Relaxed structures: amorphous Ge34As10Se30Te26

A learned potential made each cell by melting and quenching, and DFT then relaxed it at 0 K.

A cell of the glass, with its volume free (10 As, 34 Ge, 30 Se and 26 Te atoms), relaxed in r2SCAN+rVV10:
100
Lattice="14.4825 0 0 0 14.4825 0 0 0 14.4825" pbc="T T T"
Ge 9.973 0.345 0.335
Ge 3.52 5.616 0.265
Se 4.282 0.955 0.391
Te 6.8 12.162 0.839
Ge 12.042 7.489 0.891
Se 10.792 11.208 1.05
Ge 0.011 3.49 1.179
As 5.093 7.202 1.29
Ge 2.511 14.106 1.268
Ge 8.484 7.046 1.856
Te 14.11 8.522 1.944
Se 2.224 4.538 2.006
Se 6.941 5.221 2.096
Te 0.362 0.819 2.221
Ge 8.63 3.273 2.152
Se 10.652 6.249 2.396
As 3.426 12.155 2.477
Te 10.989 0.204 2.751
Te 3.602 8.004 3.128
Ge 1.077 6.538 3.35
Se 1.298 11.373 3.301
Te 7.01 1.456 3.376
Te 13.288 4.304 3.559
Te 7.717 8.795 3.565
Ge 3.928 1.32 4.268
Ge 9.905 11.231 4.264
Se 12.468 11.671 4.438
Ge 9.069 0.424 4.516
Ge 1.436 1.136 4.686
Te 4.258 13.142 4.832
Ge 0.407 3.292 5.307
Ge 1.76 12.298 5.478
Se 2.345 4.754 5.632
Te 5.733 5.826 5.554
Se 13.539 7.951 5.649
Se 8.413 12.902 5.576
Se 9.556 5.593 5.74
As 7.929 7.321 5.844
Ge 7.885 3.696 5.947
Ge 12.632 10.128 6.144
Se 0.394 14.079 6.189
Te 10.242 1.837 6.397
Se 10.178 9.582 6.37
As 2.311 8.531 6.618
Te 4.104 2.093 6.845
Te 5.597 10.011 6.935
As 1.918 10.841 7.445
Se 13.972 3.593 7.501
Ge 1.063 5.385 7.565
As 0.243 7.709 7.732
Te 5.569 14.385 7.765
Ge 8.99 0.047 8.132
Ge 5.38 6.449 8.078
Te 13.926 10.979 8.27
Se 10.906 12.79 8.304
Ge 9.59 10.805 8.402
Se 7.287 3.308 8.456
As 3.994 8.447 8.479
Se 7.51 7.228 8.923
Te 7.015 11.19 8.987
As 4.606 4.463 9.327
Te 10.861 5.211 9.474
Se 13.444 0.35 9.635
Ge 8.307 5.067 9.557
Te 2.294 5.73 9.814
As 11.922 2.291 9.851
Te 10.785 8.987 9.896
Ge 4.58 14.291 10.219
Se 9.864 1.158 10.41
Te 2.931 1.742 10.45
Te 3.353 12.006 10.466
Ge 11.523 13.61 10.844
Se 1.599 9.373 10.993
Ge 5.377 5.333 11.542
Ge 0.838 0.471 11.577
Te 13.25 7.132 11.706
Se 5.294 7.719 11.842
Se 6.462 14.399 11.775
Se 7.695 4.822 11.866
Ge 10.502 6.407 11.862
Se 13.158 11.412 11.966
Se 9.213 11.886 12.028
Ge 11.064 10.343 12.08
Ge 12.474 2.685 12.277
Te 0.516 3.091 12.395
Ge 3.13 8.427 12.515
Ge 14.434 9.453 12.923
Ge 3.468 12.098 13.045
Se 4.435 3.983 13.278
Se 11.24 4.39 13.541
Se 1.829 6.736 13.523
Te 12.304 0.421 13.597
Ge 5.333 13.613 13.708
As 13.195 5.793 14.009
Te 8.222 8.267 14.048
Se 1.426 12.944 13.959
Te 8.354 2.191 14.15
Ge 10.622 9.192 14.222
Se 3.717 10.015 14.2
Ge 9.191 12.533 14.353

A cell of the glass, with its volume free (10 As, 34 Ge, 30 Se and 26 Te atoms), relaxed in r2SCAN+rVV10:
100
Lattice="14.5885 0 0 0 14.5885 0 0 0 14.5885" pbc="T T T"
As 11.24 5.34 0.005
Ge 12.032 12.543 0.097
Se 9.724 13.183 0.182
Se 14.009 3.645 0.295
Ge 3.743 12.18 0.784
Te 5.4 1.184 0.928
Se 7.359 5.147 1.066
Te 3.666 7.204 1.12
Te 1.405 1.224 1.429
Se 8.432 8.905 1.351
Te 1.52 10.856 1.436
Se 11.865 7.038 1.748
Ge 12.879 13.266 2.334
Ge 5.54 6.006 2.408
Ge 4.481 13.874 2.416
Te 12.128 1.179 2.518
As 0.276 4.386 2.45
Ge 6.951 2.377 2.735
Te 7.044 11.232 2.966
Ge 0.683 12.786 3.073
Te 4.413 3.765 3.334
As 14.436 2.128 3.399
Ge 13.112 5.879 3.39
Se 11.399 11.744 3.443
As 2.377 14.579 3.498
Ge 8.597 7.63 3.555
Se 10.023 3.596 3.715
Se 6.177 7.395 4.195
Ge 6.122 13.312 4.163
Se 7.587 0.625 4.296
Se 14.386 7.711 4.336
As 8.751 10.034 4.554
Ge 11.562 4.871 5.059
Ge 10.627 1.582 5.313
As 3.804 5.499 5.301
Te 0.475 11.286 5.323
Ge 8.136 4.199 5.457
Ge 12.402 11.621 5.545
Te 1.519 4.253 5.869
As 4.485 13.073 5.995
Ge 0.647 6.681 6.308
Te 9.809 6.187 6.541
Se 12.458 13.811 6.486
Se 1.256 0.631 6.638
Te 12.678 3.066 6.574
Ge 7.745 10.587 6.709
Te 5.137 0.897 6.801
Te 11.343 9.653 6.848
Te 5.497 4.437 6.998
Ge 0.097 13.279 7.139
Se 5.409 11.159 7.236
Te 8.957 12.9 7.187
Te 8.791 2.381 7.422
Se 2.269 7.866 7.483
Se 13.518 6.575 8.035
As 13.52 9.084 8.245
Ge 2.976 1.024 8.302
Ge 10.483 4.192 8.446
Te 7.972 8.792 8.583
Se 0.162 11.933 9.006
As 10.494 12.052 9.182
Ge 4.272 4.206 9.271
As 2.069 3.115 9.37
Ge 1.233 6.401 9.5
Ge 6.264 12.536 9.457
Se 3.22 13.812 9.745
Se 14.161 1.042 9.94
Ge 8.326 11.024 9.929
Se 8.288 5.458 10.042
Se 5.805 2.607 10.182
Se 4.333 6.385 10.275
Ge 0.883 13.668 10.627
Te 12.532 9.145 10.657
Se 5.014 10.705 10.685
Se 10.218 13.824 10.829
Ge 10.57 5.678 10.961
Te 13.741 4.557 11.096
Ge 0.322 8.142 11.321
Ge 7.027 4.094 11.545
Te 2.595 2.489 11.843
Te 10.896 3.186 11.967
Te 1.8 10.227 12.012
Ge 14.508 2.124 12.172
Se 8.814 10.405 12.22
Ge 5.296 5.705 12.381
Se 6.817 13.752 12.362
Ge 8.978 12.721 12.548
Ge 5.217 11.994 12.604
Se 6.352 7.799 12.817
Te 13.599 13.491 12.824
Te 8.414 2.614 13.134
Te 3.143 13.491 13.231
Se 10.031 6.985 13.27
Ge 13.44 5.535 13.481
Ge 0.032 11.221 13.642
Se 0.139 7.496 13.654
Te 3.322 5.06 13.986
Ge 7.896 7.16 14.497
Se 12.624 10.202 14.474
Se 5.345 10.642 14.562

A cell of the glass, with its volume free (10 As, 34 Ge, 30 Se and 26 Te atoms), relaxed in r2SCAN+rVV10:
100
Lattice="14.4547 0 0 0 14.4547 0 0 0 14.4547" pbc="T T T"
Ge 9.815 1.31 0.61
Se 10.289 10.686 0.576
Se 1.111 12.473 0.692
Te 5.122 6.044 1.04
Te 9.58 5.253 1.076
Ge 1.765 7.831 1.317
Te 3.736 9.412 1.346
Ge 12.733 3.34 1.425
Se 14.164 9.053 1.379
Se 8.485 13.94 1.449
Se 6.848 2.602 2.163
As 1.93 3.233 2.193
Ge 7.224 4.956 2.192
Te 4.929 12.42 2.17
Te 14.42 1.565 2.34
As 10.42 3.06 2.271
Se 13.168 5.55 2.314
Se 7.645 8.396 2.36
Ge 9.572 9.723 2.62
Ge 0.964 10.956 2.682
Ge 4.21 0.544 2.852
Se 11.4 8.288 3.287
Te 12.952 12.099 3.327
Ge 0.756 5.021 3.377
Se 2.171 6.891 3.479
Se 9.027 11.374 4.239
As 3.494 11.932 4.329
Se 2.437 14.075 4.285
Te 6.55 14.197 4.432
Se 7.081 5.379 4.562
Ge 7.453 7.738 4.645
Ge 12.428 10.011 4.694
Te 10.952 0.772 4.792
Ge 10.881 6.136 4.89
Se 5.459 8.905 5.145
Te 4.013 3.149 5.287
Ge 9.041 2.63 5.358
Se 0.176 4.519 5.658
Te 14.415 8.841 5.808
Ge 13.179 6.503 6.04
Ge 10.376 10.469 5.996
As 5.321 12.504 6.027
Te 9.421 7.89 6.484
Te 14.227 13.094 6.582
Ge 2.674 5.146 6.714
Te 7.522 0.901 6.933
Ge 11.854 14.074 6.965
Ge 4.98 1.654 7.154
Te 10.535 3.878 7.312
Ge 5.37 8.826 7.519
Se 4.054 13.936 7.5
Te 10.291 12.132 7.997
Te 3.29 10.279 8.084
Se 5.337 6.534 8.183
Ge 13.589 6.663 8.447
As 12.879 1.332 8.488
Se 7.434 9.677 8.453
Te 2.03 3.5 8.775
As 8.53 4.738 8.785
Se 1.329 7.413 8.883
As 0.293 14.223 8.948
Se 11.882 8.202 9.189
As 6.807 11.801 9.342
Te 4.942 2.849 9.467
Te 7.824 2.394 9.729
Te 13.168 4.667 10.085
Ge 4.662 10.983 10.179
Ge 4.155 6.648 10.349
Ge 1.3 11.343 10.479
Te 11.361 1.313 10.637
Ge 1.729 5.615 10.568
Ge 11.549 6.542 10.878
As 13.834 12.95 10.889
Se 9.441 5.416 11.014
Te 3.382 12.964 11.127
Ge 7.55 7.558 11.287
Se 9.725 9.94 11.276
Ge 7.911 11.509 11.544
Se 5.972 5.37 11.554
Te 4.848 8.857 11.746
Se 8.72 13.712 11.911
Te 0.719 0.301 12.209
Se 1.281 9.821 12.524
Ge 13.003 1.569 12.69
Se 3.059 3.15 12.941
Se 8.738 2.341 13.188
Te 12.108 7.491 13.251
Ge 9.938 8.932 13.433
As 13.395 3.861 13.556
Ge 5.076 4.34 13.57
Se 6.657 11.27 13.584
Se 5.409 0.467 13.733
Se 7.989 7.669 13.741
Se 1.815 6.432 13.84
Ge 7.352 13.543 13.84
Ge 3.004 11.264 13.871
Ge 13.969 10.868 13.956
Ge 6.593 2.467 14.238
Ge 1.344 4.129 14.364
Te 11.891 14.385 14.392

A cell of the glass, with its volume free (10 As, 34 Ge, 30 Se and 26 Te atoms), relaxed in r2SCAN+rVV10:
100
Lattice="14.3246 0 0 0 14.3246 0 0 0 14.3246" pbc="T T T"
Te 10.974 5.367 0.02
Ge 10.579 1.136 0.234
Ge 12.154 3.096 0.534
Se 8.651 12.196 0.538
As 7.35 5.893 0.577
Se 12.171 13.729 0.615
Ge 8.587 9.728 0.915
Se 6.183 9.273 0.982
Se 1.507 0.787 1.142
Te 3.05 4.44 1.266
Ge 0.186 7.37 1.283
Se 2.348 8.317 1.414
Ge 6.131 12.072 1.521
Te 12.697 9.217 1.809
Ge 8.993 1.08 2.336
Ge 1.409 10.352 2.398
As 5.029 1.631 2.515
Te 5.357 5.631 2.459
Se 6.821 0.009 2.858
Ge 12.236 0.08 2.862
Se 12.495 2.484 2.899
Te 13.9 5.671 3.18
Ge 9.626 9.8 3.214
Te 3.876 11.411 3.15
As 8.828 3.378 3.286
Te 9.592 7.106 3.43
As 5.604 9.302 3.374
Ge 1.703 13.917 3.357
Ge 6.385 3.449 3.568
Ge 12.137 7.502 3.735
Se 10.119 13.913 3.871
Se 13.803 13.062 3.956
Se 7.493 10.566 4.168
Te 1.633 2.26 4.519
Se 2.791 6.291 4.621
Ge 4.195 1.655 4.943
As 9.453 2.558 5.542
Te 0.918 9.696 5.497
Ge 4.897 7.003 5.835
As 5.445 3.613 5.85
Ge 12.804 8.817 5.869
Se 11.124 10.586 5.945
Se 4.512 13.806 5.89
As 13.607 4.94 6.155
Se 12.62 1.124 6.404
Te 9.85 5.031 6.398
Te 4.433 9.78 6.459
As 1.739 5.498 6.625
Ge 0.073 2.679 6.72
Te 8.015 7.778 6.803
Te 7.267 2.071 6.894
Ge 1.503 7.872 7.382
Te 7.929 12.218 7.373
Ge 6.709 9.879 7.738
Se 1.398 13.903 7.986
Ge 10.299 11.186 8.119
Se 13.472 8.064 8.206
Ge 3.764 14.003 8.164
Se 4.442 6.182 8.28
Ge 13.179 5.612 8.5
Ge 11.886 0.94 8.626
Se 4.426 1.833 8.942
Ge 9.705 4.205 8.861
Ge 6.732 6.793 8.893
Ge 3.453 8.528 9.03
Se 9.709 1.786 9.102
As 1.004 2.642 9.078
Te 10.254 8.915 9.374
Te 11.838 12.8 9.52
Se 4.8 12.438 9.566
Se 0.827 5.03 9.712
Se 1.634 10.839 9.837
Ge 7.023 13.649 9.829
Se 11.373 5.41 10.053
Se 13.337 1.925 10.217
Te 6.294 8.979 10.218
Ge 0.536 13.022 10.173
Te 7.67 4.878 10.393
Se 8.012 11.7 11.071
Ge 3.939 1.536 11.273
Se 3.401 3.836 11.622
Te 2.482 7.656 11.689
Se 1.887 0.374 11.793
Te 13.481 8.069 11.898
Ge 11.036 9.157 11.88
Ge 2.361 10.246 12.026
Se 9.771 0.588 12.39
Se 4.592 10.826 12.636
Te 5.903 0.594 12.676
Se 11.555 11.317 12.74
Ge 9.482 12.546 12.652
Te 5.525 6.468 13.073
Te 8.909 8.24 13.118
As 4.766 4.002 13.561
Te 0.171 3.712 13.673
Te 0.754 11.457 13.738
Ge 13.427 6.146 13.757
Ge 4.707 12.873 13.881
Ge 2.329 13.54 13.918
Te 8.107 3.505 14.221

A cell of the glass, with its volume free (10 As, 34 Ge, 30 Se and 26 Te atoms), relaxed in r2SCAN+rVV10:
100
Lattice="14.5414 0 0 0 14.5414 0 0 0 14.5414" pbc="T T T"
Te 5.156 4.543 0.214
Se 10.916 13.11 0.235
Se 12.379 3.792 0.301
Ge 12.072 10.646 0.774
Se 13.939 0.437 1.21
Se 13.182 8.076 1.198
Te 2.593 6.774 1.64
Se 1.83 10.794 1.621
Te 9.759 6.292 1.704
Te 8.986 1.947 1.911
Ge 13.594 2.63 1.996
Ge 10.723 3.896 2.014
Se 1.157 3.668 2.335
Ge 9.42 13.095 2.278
As 5.931 7.777 2.446
Te 5.951 11.947 2.352
As 2.859 14.1 2.573
Ge 13.37 12.025 2.753
Ge 1.889 8.858 3.036
Te 9.57 10.244 3.083
Ge 3.476 11.755 3.154
Ge 0.44 13.981 3.205
Ge 7.733 6.287 3.32
Ge 14.023 8.557 3.448
Ge 6.931 9.79 3.453
Se 11.505 13.651 3.681
Te 6.758 3.886 3.887
Te 3.927 1.314 4.13
Te 12.05 2.988 4.055
Se 12.908 6.603 4.236
Ge 1.663 2.614 4.42
Se 13.36 10.494 4.644
Te 4.547 5.205 5.014
Te 3.265 9.895 5.004
Se 0.065 0.953 5.062
Te 8.635 7.37 5.537
Te 8.289 14.498 5.64
As 10.174 10.518 5.664
Ge 10.381 12.952 5.705
As 6.537 8.94 5.775
As 1.598 4.411 6.146
Se 4.612 12.795 6.272
Ge 13.393 6.493 6.569
Se 0.796 7.85 6.685
Se 9.929 3.325 6.812
Ge 7.692 4.405 6.804
Ge 7.999 10.59 6.825
Ge 6.869 12.792 6.95
Se 13.924 4.239 7.051
Se 1.429 12.288 7.369
Ge 4.627 4.087 7.488
Se 6.29 2.429 7.565
Se 2.514 2.944 7.8
Te 11.904 13.307 7.811
Ge 1.026 0.184 8.144
Te 11.564 7.223 8.325
Te 3.901 8.121 8.458
Ge 3.832 12.202 8.563
As 1.594 6.93 8.764
Se 13.308 10.028 8.975
Ge 10.311 3.21 9.115
Te 8.424 9.763 9.239
Se 6.527 13.46 9.213
Ge 4.755 5.808 9.32
Se 3.358 0.151 9.366
Ge 0.467 11.557 9.442
Te 12.602 1.945 9.55
Te 7.401 5.942 9.475
As 10.4 13.655 10.05
Ge 11.24 5.263 10.127
Ge 8.355 12.211 10.103
Ge 0.297 8.566 10.192
As 8.504 2.001 10.342
Se 14.431 13.659 10.511
Se 1.891 10.309 10.865
Te 13.475 4.236 10.984
Se 4.784 3.255 11.223
Ge 7.21 3.957 11.217
Se 11.478 11.921 11.32
Ge 2.031 14.416 11.341
Ge 4.573 5.788 11.961
Te 13.262 7.547 12.025
Se 1.402 1.988 12.195
Te 9.966 6.116 12.156
Se 2.143 6.127 12.274
Te 10.127 1.609 12.383
Se 7.735 12.172 12.408
Ge 9.925 11.67 13.127
Ge 4.716 2.335 13.54
Te 4.471 9.498 13.527
Te 2.965 13.365 13.5
As 7.648 4.692 13.551
Se 6.442 0.736 13.725
Se 13.885 11.13 13.655
Ge 2.38 7.909 13.86
Ge 0.019 8.885 13.875
Ge 8.226 2.313 13.999
Se 10.196 9.527 13.974
As 2.544 1.317 14.261
Te 6.586 8.022 14.449

A cell of the glass, with its volume free (10 As, 34 Ge, 30 Se and 26 Te atoms), relaxed in r2SCAN+rVV10:
100
Lattice="14.4377 0 0 0 14.4377 0 0 0 14.4377" pbc="T T T"
As 2.198 7.355 0.03
Se 10.754 9.61 0.091
Te 0.614 4.543 0.412
As 8.569 6.518 0.439
Te 4.417 6.023 0.534
Se 1.044 0.554 0.628
Te 7.573 4.083 0.634
Ge 6.52 13.406 0.978
Ge 3.329 0.677 1.056
Ge 12.589 4.565 1.118
Te 6.332 7.931 1.188
Ge 12.004 11.059 1.524
Se 7.625 11.421 1.652
Se 4.269 13.07 1.786
Se 11.108 13.236 1.767
Se 11.915 2.478 2.057
As 1.047 8.2 2.134
Te 7.865 0.727 2.34
Te 2.889 10.056 2.316
Ge 9.702 6.448 2.688
Te 12.292 6.593 2.664
Ge 0.735 1.942 2.761
Se 3.491 2.299 2.882
Ge 9.06 12.896 2.916
Te 9.063 8.775 3.638
Se 12.473 10.117 3.599
Te 0.813 13.847 3.829
As 8.843 4.487 3.899
Ge 6.605 7.401 3.915
Ge 10.951 3.218 4.119
Ge 1.687 6.956 4.205
Se 3.944 6.244 4.483
Se 10.277 1.106 4.91
Se 5.754 9.523 4.926
Ge 12.034 12.268 4.878
Ge 4.268 1.326 5.042
Te 0.668 4.626 5.012
Se 9.427 12.136 5.108
Ge 0.607 10.834 5.322
Se 5.796 3.127 5.442
Te 5.528 13.466 5.39
Ge 12.582 4.359 5.623
Ge 9.226 5.441 6.124
Ge 7.971 9.345 6.191
Ge 4.282 7.834 6.44
Te 1.477 8.421 6.402
As 0.677 14.273 6.404
Se 11.453 6.236 6.628
Ge 11.866 0.378 6.692
Se 12.891 10.632 6.732
Te 2.471 1.677 6.895
Se 7.591 6.926 6.943
Se 1.841 12.239 7.135
As 7.342 14.142 7.178
Ge 6.821 2.15 7.32
Se 12.786 2.619 7.316
Te 9.144 3.312 7.663
Te 4.225 5.395 8.489
Ge 14.158 11.878 8.634
Te 8.801 11.426 8.842
As 0.106 6.135 8.879
Te 10.274 0.156 9.123
Ge 0.456 2.866 9.104
Se 5.965 9.008 9.245
Se 5.394 2.123 9.269
As 11.593 8.954 9.281
Ge 6.124 14.27 9.377
Se 1.005 9.917 9.568
Se 4.473 12.556 9.692
Ge 8.276 5.825 9.825
Ge 13.876 8.209 10.049
Ge 2.199 5.702 10.124
Ge 5.113 7.063 10.321
Te 14.314 0.569 10.365
Te 13.106 4.58 10.443
Ge 7.971 9.591 10.431
Ge 2.533 0.245 10.806
As 11.104 1.954 10.837
Te 11.933 11.028 10.844
Te 9.913 7.762 11.016
Te 8.824 3.431 11.09
Se 7.489 0.001 11.393
Se 2.176 3.628 11.353
Se 3.03 7.558 11.374
Ge 9.321 12.435 11.359
Se 6.689 6.185 11.807
Ge 4.341 12.2 12.112
Se 2.094 12.847 12.374
Ge 0.01 3.178 12.501
Se 7.806 10.66 12.485
Te 13.759 7.594 12.61
Ge 12.644 9.87 13.098
Ge 5.89 13.863 13.071
Se 4.767 10.087 13.166
Te 10.624 0.939 13.257
Te 4.642 1.682 13.474
Ge 9.591 3.331 13.574
Se 11.238 5.061 13.623
As 2.562 9.856 14.13
Te 13.99 11.645 14.415
